Relaxed structures from a DFT study of the etch step (*O)2SiF2 + CF4(g) → (*O)SiF3 + *OCF3 (CF4 breaking the Si-O back bond; once the site has reacted with 1 HF) on α-cristobalite SiO2(101) with 4.9 F per nm²

They can include metastable forms, forms that only their symmetry keeps from distorting, and reference structures, such as a clean host or a free molecule. Many lattices were held, and may come from another functional. Learned potentials proposed many of the starting structures, and made any amorphous part.

A slab (1 C, 13 F, 9 H, 56 O and 32 Si atoms), relaxed in r2SCAN+rVV10 with the first 40 atoms held:
111
Lattice="12.8567 0 0 -2.0524 12.6918 0 0 0 25" pbc="T T F"
H 7.08 2.814 6
H 3.353 5.987 6
H -0.375 9.16 6
H 8.755 12.333 6
H 1.73 0.184 6.474
H 10.859 3.357 6.474
H 7.132 6.53 6.474
H 3.405 9.703 6.474
O 5.86 1.102 7.332
O 2.133 4.275 7.332
O 11.262 7.448 7.332
O 7.535 10.621 7.332
Si 6.589 2.542 7.355
Si 2.862 5.715 7.355
Si -0.866 8.888 7.355
Si 8.264 12.061 7.355
Si 2.254 0.295 7.843
O 9.267 0.518 7.774
Si 11.383 3.467 7.843
O 5.539 3.691 7.774
Si 7.656 6.64 7.843
O 1.812 6.864 7.774
Si 3.929 9.813 7.843
O 10.941 10.037 7.774
O 0 2.816 7.898
O 9.129 5.989 7.898
O 5.402 9.162 7.898
O 1.675 12.335 7.898
Si 5.232 0.017 8.345
O 2.383 1.84 8.29
Si 1.505 3.19 8.345
O 11.512 5.013 8.29
Si 10.634 6.363 8.345
O 7.785 8.186 8.29
Si 6.907 9.536 8.345
O 4.058 11.358 8.29
O 7.806 2.577 8.414
O 4.078 5.75 8.414
O 0.351 8.923 8.414
O 9.481 12.096 8.414
Si 1.651 8.065 8.843
Si 10.777 11.239 8.843
Si 9.1 1.712 8.853
O 10.404 2.672 8.868
Si 5.377 4.891 8.852
O 6.683 5.843 8.868
O 2.952 9.025 8.867
O -0.773 12.195 8.869
O 1.504 3.903 9.784
O 10.671 6.998 9.832
O 6.972 10.18 9.818
O 5.238 0.636 9.856
O 8.897 1.108 10.343
O 5.194 4.292 10.346
O 1.468 7.465 10.329
O 10.582 10.644 10.327
Si 4.684 0.432 11.35
Si 1.113 3.636 11.316
O 9.506 5.227 11.346
Si 10.176 6.696 11.338
O 5.885 8.295 11.253
Si 6.447 9.821 11.299
O 0.639 2.102 11.436
O 11.249 0.764 11.48
O 1.992 11.664 11.503
O 5.269 10.856 11.643
Si 9.722 1.236 11.723
O 3.608 1.563 11.761
O 7.352 3.765 11.796
Si 5.867 4.391 11.819
O -0.032 4.657 11.803
O 3.625 6.983 11.797
Si 2.138 7.609 11.795
O 9.087 7.795 11.792
O -0.127 10.105 11.778
Si -1.608 10.751 11.795
Si 12.657 0.988 12.227
O 9.73 2.766 12.238
O 2.439 3.893 12.195
O 2.267 9.159 12.235
Si 8.846 4.105 12.291
O 5.964 5.919 12.319
Si 5.137 7.293 12.262
O 7.683 9.933 12.346
Si 1.335 10.462 12.348
O -1.443 12.294 12.258
O 5.97 0.619 12.388
O 11.427 6.788 12.356
H 5.025 10.994 12.564
Si 3.519 2.844 12.758
Si -0.154 5.919 12.812
O 1.186 6.81 12.822
Si 8.959 9.054 12.798
O 10.314 9.919 12.8
O 9.105 0.281 12.874
O 4.963 3.541 12.857
C 5.937 0.373 13.698
F 12.411 1.512 13.692
F 5.123 7.953 13.694
F 8.82 4.642 13.77
F 1.23 10.9 13.854
F 4.088 11.743 13.956
F 3.006 2.426 14.179
F 4.765 0.671 14.269
F 6.884 1.06 14.332
F -0.386 5.393 14.27
F 8.72 8.54 14.261
F 8.958 11.861 14.273
Si 7.499 12.441 14.321
F 6.546 11.291 14.782
F 9.526 0.899 15.379

A slab (1 C, 13 F, 9 H, 56 O and 32 Si atoms), relaxed in r2SCAN+rVV10 with the first 40 atoms held:
111
Lattice="12.8567 0 0 -2.0524 12.6918 0 0 0 25" pbc="T T F"
H 7.08 2.814 6
H 3.353 5.987 6
H -0.375 9.16 6
H 8.755 12.333 6
H 1.73 0.184 6.474
H 10.859 3.357 6.474
H 7.132 6.53 6.474
H 3.405 9.703 6.474
O 5.86 1.102 7.332
O 2.133 4.275 7.332
O 11.262 7.448 7.332
O 7.535 10.621 7.332
Si 6.589 2.542 7.355
Si 2.862 5.715 7.355
Si -0.866 8.888 7.355
Si 8.264 12.061 7.355
Si 2.254 0.295 7.843
O 9.267 0.518 7.774
Si 11.383 3.467 7.843
O 5.539 3.691 7.774
Si 7.656 6.64 7.843
O 1.812 6.864 7.774
Si 3.929 9.813 7.843
O 10.941 10.037 7.774
O 0 2.816 7.898
O 9.129 5.989 7.898
O 5.402 9.162 7.898
O 1.675 12.335 7.898
Si 5.232 0.017 8.345
O 2.383 1.84 8.29
Si 1.505 3.19 8.345
O 11.512 5.013 8.29
Si 10.634 6.363 8.345
O 7.785 8.186 8.29
Si 6.907 9.536 8.345
O 4.058 11.358 8.29
O 7.806 2.577 8.414
O 4.078 5.75 8.414
O 0.351 8.923 8.414
O 9.481 12.096 8.414
Si 5.377 4.892 8.848
Si 1.651 8.064 8.84
Si 10.778 11.238 8.844
Si 9.098 1.712 8.852
O 10.404 2.67 8.87
O 6.684 5.841 8.867
O 2.952 9.021 8.867
O -0.774 12.195 8.868
O 1.528 3.923 9.778
O 10.668 6.993 9.834
O 6.946 10.177 9.823
O 5.269 0.631 9.855
O 8.896 1.11 10.35
O 5.185 4.293 10.338
O 1.453 7.453 10.319
O 10.578 10.639 10.326
O 5.844 8.262 11.216
Si 4.608 0.4 11.308
O 0.603 2.112 11.348
Si 1.094 3.644 11.297
O 9.463 5.246 11.349
Si 10.154 6.707 11.337
Si 6.393 9.794 11.29
O 1.844 11.643 11.298
O 11.242 0.784 11.513
O 3.532 1.573 11.619
Si 9.723 1.264 11.721
O 5.201 10.812 11.655
O 7.331 3.757 11.809
Si 5.843 4.373 11.816
O -0.049 4.676 11.772
O 3.59 6.97 11.814
Si 2.112 7.612 11.787
O 9.08 7.825 11.773
Si -1.65 10.757 11.81
O -0.193 10.058 11.86
Si 12.676 1.011 12.21
O 9.715 2.786 12.241
O 2.381 3.864 12.245
O 2.244 9.173 12.185
O -1.441 12.306 12.235
Si 8.82 4.12 12.3
O 5.924 5.896 12.336
Si 5.108 7.278 12.253
Si 1.305 10.473 12.266
O 11.393 6.783 12.369
O 7.599 9.894 12.366
O 5.692 0.497 12.515
H 4.972 10.883 12.59
Si 3.49 2.789 12.693
O 4.93 3.492 12.818
Si -0.176 5.921 12.803
O 1.151 6.832 12.82
Si 8.906 9.062 12.801
O 10.223 9.985 12.816
O 9.065 0.27 12.867
F 12.532 1.576 13.671
F 5.117 7.966 13.673
F 1.352 11.022 13.743
F 8.798 4.655 13.778
F 8.793 12.1 13.921
C 9.645 0.013 14.06
Si 5.946 0.251 14.075
F 3.07 2.24 14.099
F 4.345 11.439 14.243
F -0.392 5.369 14.254
F 8.699 8.514 14.256
F 7.049 1.234 14.581
F 9.847 1.126 14.771
F 6.83 11.878 14.766
F 4.698 0.446 14.985

A slab (1 C, 13 F, 9 H, 56 O and 32 Si atoms), relaxed in r2SCAN+rVV10 with the first 40 atoms held:
111
Lattice="12.8567 0 0 -2.0524 12.6918 0 0 0 25" pbc="T T F"
H 7.08 2.814 6
H 3.353 5.987 6
H -0.375 9.16 6
H 8.755 12.333 6
H 1.73 0.184 6.474
H 10.859 3.357 6.474
H 7.132 6.53 6.474
H 3.405 9.703 6.474
O 5.86 1.102 7.332
O 2.133 4.275 7.332
O 11.262 7.448 7.332
O 7.535 10.621 7.332
Si 6.589 2.542 7.355
Si 2.862 5.715 7.355
Si -0.866 8.888 7.355
Si 8.264 12.061 7.355
Si 2.254 0.294 7.843
O 9.266 0.518 7.774
Si 11.383 3.467 7.843
O 5.539 3.691 7.774
Si 7.656 6.64 7.843
O 1.812 6.864 7.774
Si 3.929 9.813 7.843
O 10.942 10.037 7.774
O 0 2.816 7.898
O 9.129 5.989 7.898
O 5.402 9.162 7.898
O 1.675 12.335 7.898
Si 5.232 0.017 8.345
O 2.383 1.84 8.29
Si 1.505 3.19 8.345
O 11.512 5.013 8.29
Si 10.634 6.363 8.345
O 7.785 8.186 8.29
Si 6.907 9.536 8.345
O 4.058 11.358 8.29
O 7.806 2.577 8.414
O 4.078 5.75 8.414
O 0.351 8.923 8.414
O 9.48 12.096 8.414
Si 1.651 8.065 8.846
Si 10.779 11.24 8.845
Si 9.1 1.712 8.852
O 10.405 2.671 8.872
Si 5.376 4.892 8.851
O 6.683 5.843 8.869
O 2.951 9.025 8.867
O -0.773 12.197 8.868
O 5.239 0.645 9.848
O 1.509 3.915 9.779
O 10.666 6.984 9.838
O 6.98 10.178 9.816
O 8.896 1.107 10.347
O 5.18 4.295 10.342
O 1.466 7.465 10.331
O 10.599 10.654 10.335
Si 1.101 3.634 11.304
Si 10.171 6.682 11.344
O 5.814 8.362 11.29
Si 6.439 9.854 11.306
Si 4.714 0.454 11.355
O 0.622 2.098 11.385
O 9.514 5.205 11.366
O 11.229 0.78 11.535
O 2.036 11.684 11.525
Si 9.698 1.232 11.743
O 5.247 10.849 11.716
O 3.638 1.578 11.782
O 7.331 3.782 11.79
Si 5.853 4.422 11.813
O -0.046 4.654 11.794
O 3.61 6.974 11.818
Si 2.127 7.61 11.802
O 9.082 7.784 11.79
O -0.103 10.153 11.803
Si -1.595 10.768 11.807
H 5.47 11.746 11.988
Si 12.66 1.012 12.238
O 2.412 3.882 12.204
O 2.264 9.159 12.235
O 6.062 0.664 12.306
O 9.67 2.743 12.3
Si 8.816 4.106 12.314
O 5.975 5.957 12.281
Si 5.113 7.315 12.287
O 7.717 9.959 12.302
O -1.458 12.31 12.278
O 11.419 6.783 12.364
Si 1.37 10.484 12.366
O 9.045 0.214 12.84
Si 3.516 2.862 12.772
Si -0.162 5.911 12.812
O 1.172 6.809 12.824
Si 8.967 9.058 12.78
O 10.33 9.913 12.798
O 4.94 3.6 12.864
C 6.105 0.68 13.649
F 12.476 1.595 13.689
F 5.106 7.909 13.744
F 8.777 4.66 13.785
F 1.293 10.921 13.874
F 6.862 1.69 14.08
F 4.57 12.234 14.131
F 4.889 0.803 14.201
F 3.009 2.437 14.193
F 8.706 8.559 14.243
F 9.012 12.012 14.216
F -0.391 5.374 14.267
Si 7.478 12.345 14.28
F 6.739 11.039 14.701
F 9.307 0.748 15.372
